Relaxed structures from a DFT study of the N vacancy at the threading mixed (a+c) dislocation in AlN (P63mc)

They can include metastable forms and reference structures, such as a clean host or a free molecule. Learned potentials proposed many of the starting structures, and made any amorphous part.

The defect in the dipole's cell (Al336N335, charge +3), relaxed in r2SCAN:
671
Lattice="18.421 -18.8895 1.8583 18.7425 18.8895 -2.6399 0 0 9.9566" pbc="T T T"
N 22.89 11.655 -1.546
N 16.693 11.759 -1.497
N 19.819 11.707 -1.439
N 15.241 14.547 -1.432
Al 27.52 7.247 -1.33
N 18.431 14.437 -1.279
N 21.535 14.38 -1.298
Al 13.5 9.93 -1.159
Al 25.948 9.858 -1.241
Al 29.1 4.762 -1.113
Al 26.111 4.585 -0.976
Al 15.119 7.199 -1.005
Al 24.457 7.21 -1.037
Al 16.654 9.924 -0.958
Al 22.881 9.874 -0.989
Al 24.458 12.522 -1.018
Al 15.123 12.661 -0.979
N 20.362 17.103 -1.003
N 17.272 17.183 -1.005
Al 18.268 7.216 -0.886
Al 21.381 7.204 -0.897
Al 19.788 9.9 -0.897
Al 16.846 4.515 -0.797
Al 19.975 4.521 -0.759
Al 23.065 4.521 -0.813
Al 18.289 12.608 -0.818
Al 21.399 12.572 -0.834
Al 34.464 0.993 -0.694
Al 31.355 1.256 -0.684
Al 27.919 2.02 -0.742
Al 18.686 1.821 -0.572
Al 21.773 1.821 -0.582
Al 24.852 1.85 -0.634
Al 20.051 15.287 -0.602
Al 16.931 15.353 -0.641
Al 29.557 -0.499 -0.526
N 31.635 4.532 -0.482
Al 23.587 -0.881 -0.362
Al 26.651 -0.807 -0.361
Al 18.894 18.014 -0.303
Al 33.33 3.672 -0.179
Al 25.457 -3.574 -0.093
Al 9.431 0.458 -0.085
N 30.406 -4.276 -0.021
Al 6.536 0.778 0.038
Al 3.475 0.867 0.04
N 7.082 4.413 -0.027
Al 28.649 -3.49 0.138
Al 27.188 -6.263 0.194
Al 13.176 -3.672 0.236
N 8.835 7.097 0.297
Al 5.418 3.536 0.372
Al 30.356 -6.149 0.546
N 10.37 4.268 0.472
N 10.409 9.912 0.457
N 8.712 -4.66 0.636
Al 8.612 3.432 0.589
N 11.969 7.112 0.648
N 27.487 7.219 0.55
N 25.914 9.869 0.644
Al 11.766 -6.352 0.722
N 29.12 4.58 0.697
Al 7.192 6.203 0.692
N 7.176 -7.283 0.805
N 13.523 9.943 0.757
N 26.099 4.548 0.907
N 15.135 7.191 0.908
N 24.447 7.201 0.851
N 22.862 9.883 0.903
N 24.411 12.555 0.87
N 15.15 12.679 0.932
Al 10.266 -8.994 1.017
Al 10.266 -3.855 1.002
N 32.635 -1.56 0.962
N 13.686 4.408 0.96
Al 10.364 6.116 1.036
N 18.282 7.209 1.018
N 21.385 7.199 1
N 16.666 9.928 0.95
N 19.784 9.907 1.003
Al 32.17 -3.437 1.084
Al 30.636 3.582 1.095
N 16.868 4.494 1.111
N 19.994 4.506 1.142
N 23.074 4.505 1.082
Al 29.055 6.424 1.065
Al 27.483 9.01 1.088
N 18.278 12.628 1.085
N 21.368 12.596 1.063
Al 8.742 -6.402 1.215
N 5.808 -4.578 1.16
N 34.42 1.078 1.224
N 31.253 1.63 1.206
N 27.931 1.937 1.156
Al 11.941 8.96 1.191
N 29.566 -0.582 1.341
N 12.501 1.606 1.323
N 15.612 1.761 1.314
N 18.713 1.802 1.331
N 21.803 1.803 1.318
N 24.879 1.825 1.266
Al 13.522 11.768 1.343
N 19.999 15.322 1.299
N 16.89 15.373 1.264
Al 13.563 6.252 1.413
Al 26.002 6.345 1.384
Al 24.416 8.986 1.401
N 7.778 -1.966 1.489
N 20.538 -0.906 1.543
N 23.623 -0.9 1.539
N 26.686 -0.848 1.538
Al 12.169 3.434 1.538
Al 27.614 3.713 1.524
Al 15.082 9.015 1.451
Al 22.907 11.653 1.542
N 4.704 -1.837 1.587
N 11.306 -1.34 1.623
N 14.351 -0.997 1.632
N 17.446 -0.917 1.571
Al 34.277 -0.767 1.609
Al 16.724 6.312 1.596
Al 19.849 6.313 1.643
Al 22.94 6.308 1.574
Al 18.226 9.012 1.577
Al 21.336 8.992 1.562
Al 16.691 11.721 1.572
Al 19.824 11.689 1.639
Al 15.271 14.437 1.649
N 18.838 18.053 1.594
N 22.3 -14.389 1.696
N 19.166 -14.34 1.707
Al 7.372 -3.746 1.723
N 22.358 -3.618 1.744
Al 15.331 3.581 1.716
Al 24.623 3.634 1.692
N 33.272 3.862 1.692
N 19.253 -3.612 1.758
N 25.492 -3.599 1.816
Al 31.304 -0.562 1.774
N 9.405 0.487 1.779
Al 18.461 3.615 1.782
Al 21.559 3.613 1.773
Al 18.43 14.394 1.795
Al 21.529 14.356 1.785
Al 18.814 -17.976 1.913
N 16.082 -14.272 1.873
N 20.919 -11.687 1.86
N 24.073 -11.738 1.922
N 22.549 -9.02 1.931
N 20.945 -6.315 1.877
N 24.071 -6.324 1.921
N 16.178 -3.631 1.865
N 6.542 0.817 1.928
N 3.485 0.897 1.938
Al 26.436 0.972 1.921
Al 29.433 1.198 1.947
N 17.814 -11.644 1.957
N 19.427 -8.989 1.953
N 17.846 -6.305 1.962
Al 4.379 -3.646 1.966
N 28.675 -3.495 2.033
Al 14.129 0.834 2.007
Al 17.202 0.9 1.993
Al 20.285 0.907 1.986
Al 23.365 0.913 1.964
Al 33.012 2.059 2.025
N 16.336 -8.981 2.132
N 25.696 -9.032 2.056
N 27.22 -6.271 2.102
N 13.15 -3.758 2.103
Al 17.283 17.119 2.082
Al 20.352 17.069 2.075
Al 20.712 -15.296 2.192
N 14.779 -6.337 2.19
Al 19.022 -1.799 2.214
Al 22.105 -1.803 2.197
Al 25.19 -1.78 2.218
Al 28.272 -1.678 2.232
Al 11.167 0.523 2.166
Al 17.632 -15.259 2.276
N 14.732 -11.632 2.254
Al 15.948 -1.819 2.283
Al 9.468 -1.469 2.323
Al 6.327 -1.017 2.265
Al 3.228 -0.926 2.313
N 5.436 3.571 2.278
Al 19.365 -12.575 2.435
Al 22.468 -12.618 2.412
Al 20.819 -4.506 2.382
Al 23.936 -4.507 2.41
Al 12.894 -1.965 2.391
Al 20.983 -9.9 2.505
N 13.265 -8.97 2.464
Al 19.408 -7.193 2.524
Al 22.507 -7.214 2.495
N 30.405 -6.138 2.468
Al 17.744 -4.498 2.455
N 8.623 3.435 2.477
Al 16.309 -12.523 2.637
Al 17.902 -9.869 2.614
Al 24.103 -9.936 2.551
Al 25.644 -7.209 2.604
N 11.715 -6.342 2.6
Al 27.107 -4.441 2.563
Al 8.18 1.594 2.636
Al 5.097 1.742 2.639
Al 2.012 1.803 2.637
N 7.22 6.224 2.601
N 11.713 -11.603 2.723
Al 27.246 -9.957 2.747
Al 16.347 -7.191 2.695
Al 14.719 -4.54 2.656
N 10.138 -3.665 2.775
Al 14.835 -9.844 2.886
N 10.214 -8.998 2.896
Al 28.795 -7.139 2.862
Al 32.059 4.753 2.913
N 28.977 6.406 2.916
Al 13.255 -12.524 3.029
Al 13.299 -7.192 3.022
N 32.15 -3.427 2.966
N 30.512 3.738 2.973
Al 7.094 4.373 3.036
N 10.421 6.122 2.959
N 27.432 8.983 2.974
N 8.687 -6.364 3.094
Al 11.699 -4.546 3.108
Al 30.414 -4.327 3.066
N 11.975 8.956 3.108
Al 11.798 -9.836 3.306
N 13.591 6.241 3.324
N 25.962 6.308 3.275
N 24.383 8.964 3.291
N 13.543 11.783 3.263
N 12.148 3.449 3.429
N 27.556 3.676 3.389
Al 8.808 7.079 3.358
N 15.099 9.017 3.362
N 22.889 11.657 3.433
Al 10.263 -7.234 3.47
N 34.227 -0.745 3.477
N 16.722 6.301 3.502
N 19.831 6.296 3.545
N 22.91 6.281 3.47
N 18.225 9.012 3.481
N 21.319 8.984 3.459
Al 10.38 9.893 3.519
N 16.703 11.737 3.484
N 19.822 11.703 3.539
N 7.271 -3.666 3.589
N 31.326 -0.498 3.606
N 15.311 3.563 3.623
N 24.58 3.595 3.589
Al 10.426 4.294 3.561
Al 29.036 4.702 3.589
N 15.298 14.466 3.56
N 18.434 3.591 3.686
N 21.524 3.582 3.674
Al 11.952 7.115 3.709
Al 27.489 7.27 3.671
Al 25.939 9.868 3.741
N 18.44 14.43 3.701
N 21.536 14.381 3.681
N 18.811 -17.939 3.817
Al 8.828 -4.619 3.753
N 26.42 0.941 3.818
N 29.462 1.22 3.809
Al 13.5 9.924 3.818
Al 7.22 -7.256 3.902
N 4.309 -3.602 3.858
Al 32.656 -1.664 3.93
N 14.104 0.801 3.902
N 17.17 0.868 3.893
N 20.25 0.875 3.887
N 23.332 0.877 3.864
N 33.015 2.074 3.887
Al 24.444 7.213 3.942
N 11.148 0.554 4.042
Al 13.663 4.449 4.022
Al 26.069 4.582 4.032
Al 15.118 7.197 3.973
Al 16.658 9.913 4.024
Al 22.876 9.876 3.99
Al 24.455 12.526 3.962
Al 15.137 12.626 4.015
N 20.358 17.103 3.977
N 17.261 17.168 3.982
N 20.721 -15.269 4.093
N 18.986 -1.831 4.113
N 22.077 -1.834 4.098
N 25.176 -1.81 4.12
N 28.271 -1.716 4.129
Al 18.267 7.214 4.094
Al 21.375 7.205 4.083
Al 19.787 9.898 4.082
Al 21.399 12.572 4.145
N 17.624 -15.22 4.164
N 15.91 -1.857 4.179
N 9.414 -1.376 4.225
N 6.266 -0.965 4.167
N 3.166 -0.88 4.213
Al 16.844 4.514 4.181
Al 19.967 4.52 4.221
Al 23.043 4.523 4.172
Al 18.292 12.603 4.159
N 19.36 -12.556 4.329
N 22.477 -12.595 4.314
Al 5.823 -4.597 4.257
N 17.705 -4.525 4.348
N 20.794 -4.526 4.282
N 23.929 -4.523 4.318
N 12.876 -2.018 4.27
Al 34.475 0.98 4.305
Al 31.361 1.266 4.255
Al 24.833 1.845 4.346
Al 27.862 2.001 4.283
Al 16.93 15.334 4.335
N 20.976 -9.893 4.404
N 19.384 -7.202 4.419
N 22.502 -7.219 4.399
Al 12.501 1.673 4.393
Al 15.593 1.793 4.388
Al 18.684 1.821 4.407
Al 21.767 1.82 4.397
Al 20.051 15.286 4.378
N 16.291 -12.491 4.514
N 17.879 -9.862 4.504
N 24.115 -9.927 4.458
N 25.659 -7.214 4.517
N 14.659 -4.576 4.539
N 27.121 -4.461 4.479
Al 29.617 -0.564 4.473
N 8.126 1.656 4.527
N 1.959 1.843 4.537
N 5.05 1.788 4.538
Al 17.351 -17.029 4.552
N 16.306 -7.199 4.581
Al 7.728 -2.039 4.587
Al 17.426 -0.89 4.648
Al 20.508 -0.888 4.619
Al 23.588 -0.884 4.616
Al 26.658 -0.817 4.611
N 27.275 -9.96 4.664
Al 4.681 -1.87 4.665
Al 11.281 -1.211 4.717
Al 14.338 -0.949 4.707
N 32.103 4.809 4.738
Al 18.88 18.009 4.674
Al 19.237 -14.363 4.787
Al 22.337 -14.416 4.768
N 14.805 -9.828 4.764
N 28.832 -7.143 4.781
Al 19.237 -3.59 4.836
Al 22.329 -3.603 4.817
Al 16.197 -14.283 4.929
N 13.243 -12.453 4.902
Al 20.948 -11.695 4.938
N 13.24 -7.218 4.905
Al 16.177 -3.598 4.95
Al 25.454 -3.58 4.886
Al 9.432 0.457 4.894
Al 33.531 3.72 4.89
Al 24.074 -11.751 4.991
Al 17.879 -11.641 5.049
Al 19.449 -8.979 5.035
Al 22.547 -9.018 5.005
Al 17.857 -6.28 5.045
Al 20.937 -6.301 4.955
Al 24.049 -6.314 4.994
N 11.615 -4.624 4.977
N 30.408 -4.294 4.969
Al 6.538 0.777 5.017
Al 3.48 0.864 5.019
N 7.088 4.414 4.951
Al 25.675 -9.038 5.123
Al 28.638 -3.499 5.103
Al 30.734 3.643 5.06
N 11.748 -9.859 5.184
Al 16.384 -8.949 5.217
Al 27.185 -6.27 5.172
Al 13.176 -3.672 5.213
Al 14.839 -11.575 5.324
N 10.204 -7.27 5.349
Al 14.805 -6.301 5.283
N 8.837 7.097 5.276
Al 5.428 3.536 5.351
N 10.408 9.913 5.435
Al 30.352 -6.173 5.523
N 10.373 4.268 5.451
N 29.216 4.553 5.525
N 27.52 7.209 5.549
Al 13.321 -8.949 5.562
N 8.711 -4.659 5.614
Al 8.616 3.432 5.568
N 11.97 7.114 5.627
N 25.924 9.862 5.627
Al 11.766 -6.352 5.7
Al 7.196 6.203 5.67
N 13.521 9.948 5.735
Al 11.812 -11.569 5.845
N 7.171 -7.276 5.785
N 32.612 -1.666 5.8
N 24.459 7.195 5.83
N 24.412 12.553 5.849
Al 32.163 -3.547 5.89
N 13.687 4.409 5.939
N 26.154 4.537 5.915
N 15.135 7.194 5.887
N 16.661 9.939 5.933
N 22.865 9.882 5.883
N 15.122 12.709 5.928
Al 10.258 -8.995 5.99
Al 10.266 -3.855 5.98
N 31.176 2.03 6.04
Al 10.365 6.117 6.015
Al 29.115 6.366 5.964
N 18.282 7.213 5.998
N 21.39 7.199 5.98
N 19.784 9.909 5.982
N 21.366 12.597 6.042
N 5.807 -4.575 6.139
N 16.87 4.496 6.09
N 19.999 4.507 6.122
N 23.088 4.505 6.065
Al 27.5 9.003 6.067
N 18.271 12.631 6.062
Al 8.74 -6.4 6.193
N 34.39 1.035 6.207
N 24.883 1.821 6.241
N 27.948 1.93 6.167
Al 11.94 8.962 6.17
N 16.863 15.377 6.241
N 12.501 1.607 6.301
N 15.613 1.762 6.292
N 18.714 1.803 6.309
N 21.805 1.804 6.297
Al 13.506 11.773 6.328
N 19.988 15.323 6.279
N 17.301 -16.995 6.449
N 29.675 -0.625 6.353
Al 13.564 6.253 6.392
Al 26.024 6.341 6.359
Al 15.08 9.019 6.43
Al 24.421 8.983 6.378
N 7.777 -1.965 6.467
N 17.447 -0.915 6.549
N 20.539 -0.904 6.521
N 23.623 -0.898 6.516
N 26.686 -0.836 6.506
Al 34.199 -0.819 6.538
Al 12.17 3.435 6.516
Al 27.745 3.741 6.484
Al 21.337 8.992 6.541
Al 22.906 11.653 6.521
N 4.702 -1.836 6.566
N 11.306 -1.338 6.601
N 14.352 -0.995 6.61
Al 16.725 6.314 6.575
Al 19.852 6.314 6.622
Al 22.949 6.308 6.554
Al 18.223 9.018 6.556
Al 16.68 11.74 6.553
Al 19.819 11.692 6.617
Al 15.208 14.497 6.604
N 18.834 18.058 6.571
N 22.317 -14.388 6.672
N 19.215 -14.333 6.679
Al 7.371 -3.745 6.702
N 19.256 -3.607 6.736
N 22.359 -3.616 6.722
Al 15.332 3.582 6.695
Al 24.652 3.632 6.662
N 16.197 -14.255 6.811
N 20.934 -11.682 6.838
N 16.18 -3.627 6.843
N 25.493 -3.593 6.795
N 9.405 0.488 6.757
Al 29.583 1.231 6.804
Al 18.464 3.616 6.761
Al 21.569 3.614 6.751
N 33.444 3.775 6.77
Al 18.414 14.396 6.772
Al 21.523 14.357 6.763
Al 18.825 -17.985 6.898
N 24.079 -11.737 6.9
N 17.848 -11.63 6.937
N 19.439 -8.982 6.931
N 22.554 -9.017 6.909
N 17.854 -6.294 6.939
N 20.949 -6.312 6.855
N 24.073 -6.321 6.899
Al 4.378 -3.644 6.946
N 6.541 0.818 6.907
N 3.483 0.896 6.917
Al 23.372 0.917 6.942
Al 26.459 0.987 6.893
Al 32.942 2.023 6.943
N 25.698 -9.03 7.034
N 28.671 -3.481 7.003
Al 31.231 -1.307 6.989
Al 14.13 0.835 6.985
Al 17.203 0.901 6.971
Al 20.287 0.909 6.964
Al 17.283 17.124 7.046
N 16.36 -8.952 7.105
N 27.219 -6.266 7.081
N 13.151 -3.755 7.08
Al 11.167 0.524 7.145
Al 20.348 17.073 7.052
Al 17.696 -15.255 7.234
Al 20.738 -15.298 7.171
N 14.806 -11.549 7.205
N 14.784 -6.329 7.167
Al 19.023 -1.796 7.191
Al 22.106 -1.801 7.174
Al 25.191 -1.771 7.192
Al 28.25 -1.659 7.19
Al 6.326 -1.016 7.244
Al 15.949 -1.816 7.261
Al 9.469 -1.469 7.301
Al 3.224 -0.926 7.292
N 5.44 3.572 7.258
Al 19.386 -12.573 7.413
Al 22.477 -12.617 7.39
N 13.278 -8.954 7.445
N 30.392 -6.138 7.443
Al 17.747 -4.492 7.433
Al 20.82 -4.503 7.36
Al 23.937 -4.503 7.388
Al 12.894 -1.963 7.369
Al 20.989 -9.897 7.483
Al 24.106 -9.934 7.53
Al 19.412 -7.188 7.501
Al 22.51 -7.212 7.473
Al 27.104 -4.434 7.541
N 8.625 3.436 7.457
Al 16.34 -12.508 7.591
Al 17.914 -9.858 7.589
Al 25.644 -7.207 7.583
N 11.716 -6.337 7.578
Al 14.721 -4.535 7.633
Al 8.18 1.595 7.615
Al 5.096 1.743 7.617
Al 2.006 1.801 7.614
N 7.222 6.225 7.58
N 11.768 -11.579 7.712
Al 27.246 -9.957 7.727
Al 16.356 -7.174 7.672
Al 32.177 4.741 7.697
Al 28.789 -7.14 7.843
N 10.137 -3.663 7.753
N 32.007 -3.309 7.806
Al 14.867 -9.803 7.858
N 10.217 -8.993 7.869
N 10.421 6.124 7.938
N 29.042 6.305 7.859
Al 13.367 -12.39 8.035
Al 13.302 -7.18 7.999
Al 30.363 -4.319 8.024
Al 7.095 4.373 8.015
N 27.454 8.965 7.952
N 8.687 -6.363 8.072
Al 11.699 -4.542 8.086
N 11.976 8.959 8.086
N 25.982 6.307 8.245
N 13.538 11.791 8.243
Al 11.805 -9.818 8.279
N 13.592 6.242 8.303
Al 8.809 7.081 8.337
N 15.098 9.021 8.34
N 24.389 8.96 8.267
Al 10.264 -7.232 8.446
N 34.214 -0.751 8.446
N 12.148 3.449 8.407
N 27.705 3.719 8.372
N 22.921 6.28 8.449
N 21.321 8.984 8.437
Al 10.426 4.294 8.538
N 16.723 6.303 8.48
N 19.834 6.298 8.522
N 18.223 9.019 8.459
Al 10.382 9.898 8.498
N 7.27 -3.665 8.568
N 15.313 3.563 8.602
N 24.62 3.594 8.555
Al 8.827 -4.618 8.731
N 31.299 -0.553 8.669
N 29.56 1.344 8.705
N 18.439 3.592 8.664
N 21.538 3.584 8.651
Al 11.953 7.117 8.687
N 18.803 -17.945 8.798
N 4.306 -3.602 8.838
N 23.346 0.884 8.844
N 26.454 0.964 8.795
N 32.956 2.014 8.829
Al 7.222 -7.259 8.88
N 14.104 0.802 8.88
N 17.172 0.868 8.871
N 20.254 0.877 8.865
N 11.148 0.555 9.02
Al 13.664 4.449 9
N 20.734 -15.272 9.074
N 17.659 -15.23 9.133
N 18.986 -1.831 9.091
N 22.077 -1.831 9.076
N 25.175 -1.799 9.095
N 28.251 -1.682 9.076
Al 32.708 -1.582 9.077
N 6.264 -0.964 9.146
Al 5.821 -4.597 9.235
N 12.876 -2.018 9.248
N 15.91 -1.857 9.157
N 9.413 -1.375 9.203
N 3.164 -0.879 9.191
N 19.367 -12.561 9.311
N 22.481 -12.595 9.293
N 17.704 -4.525 9.327
N 20.795 -4.525 9.26
N 23.931 -4.519 9.296
N 20.977 -9.892 9.383
N 24.116 -9.925 9.437
N 19.384 -7.201 9.398
N 22.503 -7.217 9.377
Al 12.502 1.674 9.371
Al 15.594 1.793 9.366
Al 17.328 -17.037 9.517
N 16.299 -12.503 9.489
N 17.88 -9.862 9.482
N 25.661 -7.21 9.495
N 14.658 -4.577 9.518
N 27.128 -4.448 9.457
N 8.125 1.657 9.506
N 1.952 1.844 9.513
N 5.046 1.789 9.516
N 27.277 -9.957 9.643
N 16.306 -7.201 9.561
Al 7.727 -2.038 9.565
Al 4.679 -1.868 9.643
Al 17.426 -0.89 9.627
Al 20.508 -0.887 9.598
Al 22.341 -14.417 9.748
N 14.809 -9.837 9.749
Al 11.28 -1.211 9.695
Al 14.337 -0.949 9.686
Al 19.249 -14.37 9.766
N 28.835 -7.137 9.761
Al 19.237 -3.591 9.815
Al 22.33 -3.601 9.796
N 13.268 -12.438 9.909
Al 20.95 -11.695 9.918
N 13.24 -7.22 9.883
Al 20.937 -6.301 9.933
Al 16.176 -3.598 9.929
Al 16.271 -14.288 9.952
Al 24.076 -11.75 9.97
Al 17.883 -11.642 10.021
Al 19.449 -8.979 10.013
Al 22.547 -9.017 9.984
Al 17.856 -6.281 10.025
Al 24.05 -6.312 9.972
N 11.614 -4.624 9.955
Al 25.676 -9.036 10.102
N 11.749 -9.862 10.16
Al 16.386 -8.951 10.2
Al 14.869 -11.576 10.331
N 10.206 -7.273 10.327
Al 14.804 -6.301 10.263
Al 13.322 -8.951 10.54
Al 11.815 -11.57 10.811
N 17.283 -16.989 11.415
